Relaxed structures from a DFT study of gaseous GeH2(OMe)2; name: dimethoxygermane

They can include metastable forms and fragments. An ion may have rearranged or come apart. Learned potentials proposed many of the starting structures.

The neutral form of GeH2(OMe)2 (2 C, 1 Ge, 8 H and 2 O atoms, singlet), relaxed in ωB97X-D3(BJ):
13
pbc="F F F"
Ge 0.7 1.019 -0.451
H 0.114 2.016 -1.457
H 2.142 1.269 0.008
C -0.506 -1.129 -1.633
O 0.717 -0.619 -1.127
H -0.313 -2.12 -2.071
H -0.928 -0.479 -2.423
H -1.265 -1.239 -0.838
C -0.116 0.223 2.033
O -0.413 1.061 0.928
H -0.858 0.416 2.823
H 0.89 0.428 2.447
H -0.164 -0.847 1.761

The cation of GeH2(OMe)2 (2 C, 1 Ge, 8 H and 2 O atoms, charge +1, doublet), relaxed in ωB97X-D3(BJ):
13
pbc="F F F"
Ge 1.035 0.333 -0.986
H 1.054 1.497 -1.96
H 2.273 -0.456 -0.584
C -0.578 -1.917 -0.613
O -0.448 -0.541 -1.029
H -0.946 -2.501 -1.468
H -1.312 -1.968 0.204
H 0.381 -2.338 -0.269
C -0.362 1.545 1.336
O 0.822 1.425 0.656
H -0.598 2.638 1.366
H -0.137 1.348 2.412
H -1.184 0.936 0.935

The anion of GeH2(OMe)2 (2 C, 1 Ge, 8 H and 2 O atoms, charge -1, doublet), relaxed in ωB97X-D3(BJ):
13
pbc="F F F"
Ge 0.669 -0.528 0.302
H 1.943 -1.204 0.89
H 0.749 1.05 0.398
C -1.452 0.004 2.123
O -0.272 -0.712 2.004
H -1.812 -0.014 3.175
H -2.279 -0.4 1.494
H -1.339 1.078 1.839
C 0.742 0.159 -2.459
O 1.41 -0.592 -1.505
H -0.252 -0.265 -2.735
H 0.554 1.209 -2.132
H 1.338 0.215 -3.395
